Relaxed crystal structures

CoSb2O6 (P42/mnm), relaxed in PBE:
{"group": "P4_2/mnm", "cell": {"a": 4.724, "c": 9.466}, "sites": [["Co", "2a", 0, 0, 0], ["Sb", "4e", 0, 0, 0.3324], ["O", "4f", 0.3068, 0.3068, 0], ["O", "8j", 0.3044, 0.3044, 0.3303]]}

Li4CoO4 (Cmcm), relaxed in PBE:
{"group": "Cmcm", "cell": {"a": 7.854, "b": 7.423, "c": 6.15}, "sites": [["Co", "4c", 0, 0.3388, 0.25], ["Li", "8e", 0.1594, 0, 0], ["Li", "8g", 0.3505, 0.2258, 0.25], ["O", "8f", 0, 0.2027, 0.0018], ["O", "8g", 0.1985, 0.4633, 0.25]]}

CoFeO3 (R-3), relaxed in PBE:
{"group": "R-3", "cell": {"a": 4.935, "c": 13.5}, "sites": [["Fe", "6c", 0, 0, 0.3652], ["Co", "6c", 0, 0, 0.1587], ["O", "18f", 0.3145, 0.0139, 0.2455]]}

CoCrO3 (R-3), relaxed in PBE:
{"group": "R-3", "cell": {"a": 4.859, "c": 13.448}, "sites": [["Cr", "6c", 0, 0, 0.3505], ["Co", "6c", 0, 0, 0.1559], ["O", "18f", 0.3107, 0.0063, 0.2483]]}

NiCo2O4 (Imma), relaxed in PBE:
{"group": "Imma", "cell": {"a": 5.765, "b": 5.855, "c": 7.911}, "sites": [["Co", "4a", 0, 0, 0], ["Ni", "4b", 0, 0, 0.5], ["Co", "4d", 0.25, 0.25, 0.75], ["O", "8h", 0, 0.9617, 0.2462], ["O", "8i", 0.2309, 0.25, 0.9878]]}

CoCr2O7 (C2), relaxed in PBE:
{"group": "C2", "cell": {"a": 7.217, "b": 8.084, "c": 4.764, "beta": 103.75}, "sites": [["Co", "2b", 0, 0.333, 0.5], ["Cr", "4c", 0.1998, -0.025, 0.9106], ["O", "2a", 0, 0.8817, 0], ["O", "4c", 0.3629, 0.0002, 0.2133], ["O", "4c", 0.1336, 0.1541, 0.7588], ["O", "4c", 0.2788, 0.8548, 0.6891]]}

Co3MnO6 (R3), relaxed in PBE:
{"group": "R3", "cell": {"a": 4.821, "c": 13.217}, "sites": [["Co", "3a", 0, 0, 0], ["Co", "3a", 0, 0, 0.1959], ["Co", "3a", 0, 0, 0.5014], ["Mn", "3a", 0, 0, 0.6966], ["O", "9b", 0.0284, 0.6685, 0.7651], ["O", "9b", 0.029, 0.3605, 0.265]]}

Co3FeO6 (R3), relaxed in PBE:
{"group": "R3", "cell": {"a": 4.814, "c": 13.017}, "sites": [["Co", "3a", 0, 0, 0], ["Co", "3a", 0, 0, 0.1964], ["Co", "3a", 0, 0, 0.5009], ["Fe", "3a", 0, 0, 0.6963], ["O", "9b", 0.0289, 0.668, 0.7654], ["O", "9b", 0.0291, 0.3616, 0.2659]]}

CoFeO3 (R3c), relaxed in PBE:
{"group": "R3c", "cell": {"a": 4.923, "c": 13.334}, "sites": [["Fe", "6a", 0, 0, 0.348], ["Co", "6a", 0, 0, 0.144], ["O", "18b", 0.2984, -0.0142, 0.2383]]}
